Cubic Li2Cu6ZrTiTe8 from first principles

Li2Cu6ZrTiTe8 was modelled from LiCu3TiTe4 (P-43m; itself a constructed crystal) by replacing 50% of the Ti by Zr in an ordered pattern.

How was it computed?
Structure relaxed by r2SCAN in the program VASP. Also run on that structure: the hybrid HSE06 (VASP). Relaxed separately: PBEsol (VASP).

Computing times, on virtual CPUs of a shared Intel Xeon server
Method | k-points | One run
r2SCAN (VASP) | 3×3×3 | not given
PBEsol (VASP) | 3×3×3 | not given
MS-B86bl (VASP) | 3×3×3 | not given
rSCAN (GPAW) | 3×3×3 | 17 min on 4 CPUs
PBEsol0 (VASP) | 2×2×2 | not given
HSE06 (VASP) | 2×2×2 | not given
One run is the wall time to compute the 18-atom cell from scratch, at fixed geometry with those k-points, plus any analysis of its bands, orbitals and charges, which differs between methods.

Spin-orbit coupling is left out of the properties listed below, though the crystal holds Te. Optical values are for the mean permittivity over polarisations, from direct transitions, broadened by 0.1 eV or more, and lack excitons, local fields and phonons. They have a k-mesh of their own (4×4×4), which can leave them a few per cent off. For HSE06 they come from the transitions of r2SCAN, all moved by the difference between the direct gaps, which can jump by a few tenths of an eV where that gap changes its k-point or its bands. The onset of absorption is not the band gap. In tests on known crystals, it was typically 23% too low in PBEsol and 8% too low in r2SCAN, but 9% too high with the hybrid HSE06.

Where are the atoms?
The crystal is cubic (F-43m). Its primitive cell in POSCAR format:
Li2Cu6ZrTiTe8
1.0
6.1356 0 6.1356
0 6.1356 6.1356
-6.1356 0 6.1356
Li Zr Ti Cu Te
2 1 1 6 8
Direct
0 0 0
0.5 0 0.5
0.25 0.5 0.75
0.75 0.5 0.25
0.9988 0.5 0.0012
0.5012 0.5 0.4988
0.5012 0.9977 0.0012
0.9988 0.0023 0.4988
0.9988 0.5 0.4988
0.5012 0.5 0.0012
0.1233 0.2465 0.8767
0.6275 0.255 0.3725
0.1233 0.7535 0.8767
0.6275 0.745 0.3725
0.1233 0.7535 0.3698
0.6275 0.745 0.8826
0.6302 0.2465 0.8767
0.1174 0.255 0.3725

What does the calculation predict?
Method | Band gap (eV) | Formation energy (eV/atom) | Volume per atom (Å³) | Onset of strong absorption (10 per μm), in eV
r2SCAN | 1.31 | −0.570 | 25.66 | 1.87
HSE06 | 1.91 | n/a | n/a | 2.42
PBEsol | 1.10 | −0.435 | 24.72 | 1.72

In r2SCAN the gap is indirect; the valence edge is mainly Cu d and Te p; the conduction edge is mainly Ti d. The hybrid PBEsol0 in the program VASP disagrees on the band gap, giving 2.56 eV.

What is known of its stability?
At 0 K, PBEsol finds no imaginary vibration at the zone centre.